Relaxed crystal structures

Ag2CdSiSeS3 (Cm), relaxed in r2SCAN+rVV10:
{"group": "Cm", "cell": {"a": 7.973, "b": 7.827, "c": 7.006, "beta": 124.02}, "sites": [["Ag", "4b", 0, 0.2253, 0], ["Cd", "2a", 0.4725, 0, 0.4859], ["Si", "2a", 0.9726, 0, 0.4819], ["Se", "2a", 0.3169, 0, 0.7329], ["S", "2a", 0.8592, 0, 0.6942], ["S", "4b", 0.373, 0.282, 0.2603]]}

Cu2CdSiSeS3 (Cm), relaxed in r2SCAN+rVV10:
{"group": "Cm", "cell": {"a": 7.797, "b": 7.778, "c": 6.44, "beta": 126.57}, "sites": [["Cu", "4b", 0, 0.2356, 0], ["Cd", "2a", 0.4899, 0, 0.478], ["Si", "2a", 0.981, 0, 0.4807], ["Se", "2a", 0.3449, 0, 0.7549], ["S", "2a", 0.8939, 0, 0.7399], ["S", "4b", 0.3589, 0.2819, 0.2256]]}

Ag2CdGeSeS3 (Cm), relaxed in r2SCAN+rVV10:
{"group": "Cm", "cell": {"a": 8.049, "b": 7.903, "c": 7.081, "beta": 123.91}, "sites": [["Ag", "4b", 0, 0.2261, 0], ["Cd", "2a", 0.474, 0, 0.4843], ["Ge", "2a", 0.9749, 0, 0.4835], ["Se", "2a", 0.3279, 0, 0.7381], ["S", "2a", 0.8569, 0, 0.7028], ["S", "4b", 0.3697, 0.2749, 0.2529]]}

Ag2CdSiTe3S (Cm), relaxed in r2SCAN+rVV10:
{"group": "Cm", "cell": {"a": 8.511, "b": 8.707, "c": 7.53, "beta": 125.57}, "sites": [["Ag", "4b", 0, 0.279, 0], ["Cd", "2a", 0.539, 0, 0.5351], ["Si", "2a", 0.0569, 0, 0.5373], ["S", "2a", 0.3667, 0, 0.7381], ["Te", "2a", 0.9518, 0, 0.7923], ["Te", "4b", 0.4023, 0.2725, 0.2849]]}

Ag2CdSiS4 (I-42m), relaxed in r2SCAN+rVV10:
{"group": "I-42m", "cell": {"a": 5.521, "c": 11.517}, "sites": [["Ag", "4d", 0, 0.5, 0.25], ["Cd", "2b", 0, 0, 0.5], ["Si", "2a", 0, 0, 0], ["S", "8i", 0.2178, 0.2178, 0.1121]]}
